Relaxed structures: Zn0.375Cd0.625Se/Cd0.5625Mg0.4375S0.9375Te0.0625 on Zn0.625Cd0.375Se(001)

Each layer is strained to the substrate's lattice, and an alloy is one quasirandom cell.

Bulk Cd0.5625Mg0.4375S0.9375Te0.0625, strained in its (001) plane (9 Cd, 7 Mg, 15 S and 1 Te atoms), relaxed in r2SCAN+rVV10:
32
Lattice="8.235 0 0 0 8.235 0 0 0 11.5788" pbc="T T T"
Mg 4.089 4.123 0.715
Cd 0.017 8.218 0.705
Mg 4.115 8.228 0.695
Cd 0.025 4.128 0.755
S 6.124 -0.001 2.098
S 6.109 4.12 2.111
S 2.126 8.179 2.141
S 2.129 4.187 2.153
Cd 2.075 2.075 3.532
Mg 2.059 6.174 3.54
Cd 6.152 2.052 3.605
Cd 6.138 6.184 3.617
S 0.025 2.098 5.021
S 0.072 6.14 4.955
S 4.005 6.205 5.021
S 4.082 2.055 5.087
Mg 3.893 0 6.374
Cd 0.152 8.22 6.426
Cd 4.091 4.151 6.541
Cd 0.027 4.141 6.552
Te 6.104 8.159 7.948
S 2.121 0.001 8.045
S 6.172 4.177 8.01
S 2.067 4.12 8.086
Mg 2.11 2.057 9.429
Mg 2.112 6.178 9.431
Cd 6.16 2.158 9.546
Mg 6.175 6.008 9.605
S 0.103 2.076 10.849
S 0.057 6.153 10.796
S 4.1 6.155 10.911
S 4.034 2.074 10.961

A superlattice of the two layers (29 Cd, 10 Mg, 23 S, 24 Se, 1 Te and 9 Zn atoms), relaxed in r2SCAN:
96
Lattice="8.235 0 0 0 8.235 0 0 0 35.6486" pbc="T T T"
Zn 0.006 0.051 0.729
Cd 0.009 4.104 0.744
Cd 4.121 0.027 0.811
Cd 4.116 4.091 0.79
Se 1.927 0.12 2.265
Se 6.315 0.111 2.259
Se 2.049 4.007 2.401
Se 6.193 4.012 2.389
Zn 2.02 2.021 3.827
Zn 6.22 2.021 3.813
Cd 2.009 6.225 3.8
Cd 6.229 6.223 3.801
Se 4.123 1.934 5.147
Se 8.233 2.053 5.279
Se 4.119 6.277 5.344
Se 0.001 6.168 5.476
Zn 4.12 0.038 6.723
Zn 8.233 0.037 6.731
Cd 4.119 4.051 6.744
Zn 8.233 4.065 6.744
Se 2.057 0.021 8.083
Se 6.178 0.021 8.088
Se 1.937 4.114 8.226
Se 6.297 4.115 8.229
Cd 1.996 2.014 9.792
Cd 6.237 2.015 9.796
Cd 1.999 6.238 9.796
Cd 6.234 6.238 9.8
Se 4.115 2.056 11.318
Se 4.115 6.182 11.365
Se 0 1.938 11.499
Se 0 6.312 11.545
Zn 0 0.039 13.039
Cd 4.112 0.029 12.976
Cd 4.115 4.091 12.961
Cd 8.234 4.102 12.995
Se 1.97 0.105 14.512
Se 6.259 0.112 14.503
Se 2.074 4.014 14.608
Se 6.157 4.011 14.607
Zn 2.073 2.033 16.045
Zn 6.157 2.031 16.049
Cd 6.154 6.212 16.035
Cd 2.072 6.204 16.052
Se -0.001 2.047 17.401
Se 4.114 2.021 17.462
Se 8.224 6.182 17.625
Se 4.121 6.196 17.687
Mg 4.109 0.045 19.122
Cd 0.005 0.066 19.146
Cd 8.212 4.047 19.124
Mg 4.125 4.06 19.055
S 6.107 0.037 20.534
S 2.134 4.148 20.48
S 6.088 4.081 20.524
S 2.124 8.209 20.557
Mg 2.07 6.143 21.895
Cd 2.083 2.1 21.96
Cd 6.141 6.177 21.991
Cd 6.145 2.059 22.068
S 0.086 6.134 23.327
S 0.035 2.103 23.449
S 4.001 6.199 23.4
S 4.072 2.053 23.529
Cd 0.153 8.202 24.825
Mg 3.902 8.213 24.778
Cd 0.025 4.158 24.96
Cd 4.093 4.168 24.952
S 6.17 4.177 26.421
S 2.127 8.231 26.444
Te 6.106 8.156 26.361
S 2.066 4.123 26.488
Mg 2.098 2.056 27.818
Mg 2.104 6.179 27.82
Cd 6.135 2.16 27.969
Mg 6.149 6.001 28.014
S 0.105 2.082 29.243
S 0.053 6.143 29.164
S 4.075 6.132 29.314
S 4.005 2.09 29.389
Cd 0.036 8.205 30.647
Cd 0.071 4.141 30.724
Mg 4.093 8.207 30.654
Mg 4.061 4.137 30.756
S 6.128 8.209 32.008
S 6.143 4.147 32.07
S 2.122 8.136 32.109
S 2.105 4.208 32.229
Cd 2.055 2.013 33.513
Cd 6.194 2.036 33.484
Mg 2.049 6.219 33.626
Cd 6.193 6.206 33.583
S 4.135 2.054 34.946
S 8.231 1.954 35.003
S 4.072 6.182 34.997
S 0.047 6.308 35.064
